Relaxed crystal structures

Ti2Pd2Pt (Cmcm), relaxed in r2SCAN:
{"group": "Cmcm", "cell": {"a": 14.222, "b": 4.721, "c": 4.577}, "sites": [["Ti", "8g", 0.1066, 0.2249, 0.25], ["Pd", "8g", 0.1958, 0.7124, 0.25], ["Pt", "4c", 0, 0.6965, 0.25]]}

Ti2PSe2 (P-3m1), relaxed in r2SCAN:
{"group": "P-3m1", "cell": {"a": 3.526, "c": 9.337}, "sites": [["P", "1a", 0, 0, 0], ["Ti", "2d", "1/3", "2/3", 0.152], ["Se", "2d", "1/3", "2/3", 0.6818]]}

Ti2PS2 (R-3m), relaxed in r2SCAN:
{"group": "R-3m", "cell": {"a": 3.457, "c": 26.564}, "sites": [["P", "3a", 0, 0, 0], ["Ti", "6c", 0, 0, 0.3892], ["S", "6c", 0, 0, 0.2256]]}

Ti2NS2 (R-3m), relaxed in r2SCAN:
{"group": "R-3m", "cell": {"a": 3.184, "c": 25.84}, "sites": [["N", "3a", 0, 0, 0], ["Ti", "6c", 0, 0, 0.3788], ["S", "6c", 0, 0, 0.2292]]}

Ti2SiSe2 (P-3m1), relaxed in r2SCAN:
{"group": "P-3m1", "cell": {"a": 3.545, "c": 9.467}, "sites": [["Si", "1a", 0, 0, 0], ["Ti", "2d", "1/3", "2/3", 0.1636], ["Se", "2d", "1/3", "2/3", 0.6781]]}

Ti2PSe2 (P63/mmc), relaxed in r2SCAN:
{"group": "P6_3/mmc", "cell": {"a": 3.549, "c": 18.257}, "sites": [["P", "2c", "1/3", "2/3", 0.25], ["Ti", "4e", 0, 0, 0.1683], ["Se", "4f", "1/3", "2/3", 0.5862]]}

Ti2O2N (R-3m), relaxed in r2SCAN:
{"group": "R-3m", "cell": {"a": 2.994, "c": 21.546}, "sites": [["N", "3a", 0, 0, 0], ["Ti", "6c", 0, 0, 0.392], ["O", "6c", 0, 0, 0.2321]]}

Ti2PSe2 (R-3m), relaxed in PBEsol:
{"group": "R-3m", "cell": {"a": 3.472, "c": 26.414}, "sites": [["Ti", "6c", 0, 0, 0.3863], ["P", "3a", 0, 0, 0], ["Se", "6c", 0, 0, 0.221]]}

Ti2AsSe2 (R-3m), relaxed in r2SCAN:
{"group": "R-3m", "cell": {"a": 3.595, "c": 27.843}, "sites": [["Ti", "6c", 0, 0, 0.3881], ["As", "3a", 0, 0, 0], ["Se", "6c", 0, 0, 0.2248]]}

Ti2PSe2 (P63mc), relaxed in r2SCAN:
{"group": "P6_3mc", "cell": {"a": 3.534, "c": 36.79}, "sites": [["Se", "2b", "1/3", "2/3", 0], ["Ti", "2b", "1/3", "2/3", 0.5421], ["P", "2a", 0, 0, 0.0805], ["Ti", "2b", "1/3", "2/3", 0.1181], ["P", "2b", "1/3", "2/3", 0.6594], ["Ti", "2b", "1/3", "2/3", 0.201], ["Se", "2a", 0, 0, 0.2417], ["Se", "2b", "1/3", "2/3", 0.8291], ["Ti", "2b", "1/3", "2/3", 0.3706], ["Se", "2a", 0, 0, 0.4121]]}

Ti2PSe2 (R-3m), relaxed in r2SCAN:
{"group": "R-3m", "cell": {"a": 3.543, "c": 54.924}, "sites": [["Ti", "3a", 0, 0, 0], ["Ti", "3b", 0, 0, 0.5], ["Ti", "6c", 0, 0, 0.3851], ["P", "6c", 0, 0, 0.3074], ["Se", "6c", 0, 0, 0.0798], ["Se", "6c", 0, 0, 0.1944]]}

Ti2PSe2 (P63/mmc), relaxed in r2SCAN:
{"group": "P6_3/mmc", "cell": {"a": 3.531, "c": 55.19}, "sites": [["P", "2b", 0, 0, 0.25], ["Ti", "4f", "1/3", "2/3", 0.222], ["P", "4f", "1/3", "2/3", 0.6973], ["Ti", "4e", 0, 0, 0.1716], ["Se", "4f", "1/3", "2/3", 0.1435], ["Se", "4f", "1/3", "2/3", 0.585], ["Ti", "4e", 0, 0, 0.0573], ["Se", "4f", "1/3", "2/3", 0.0296]]}
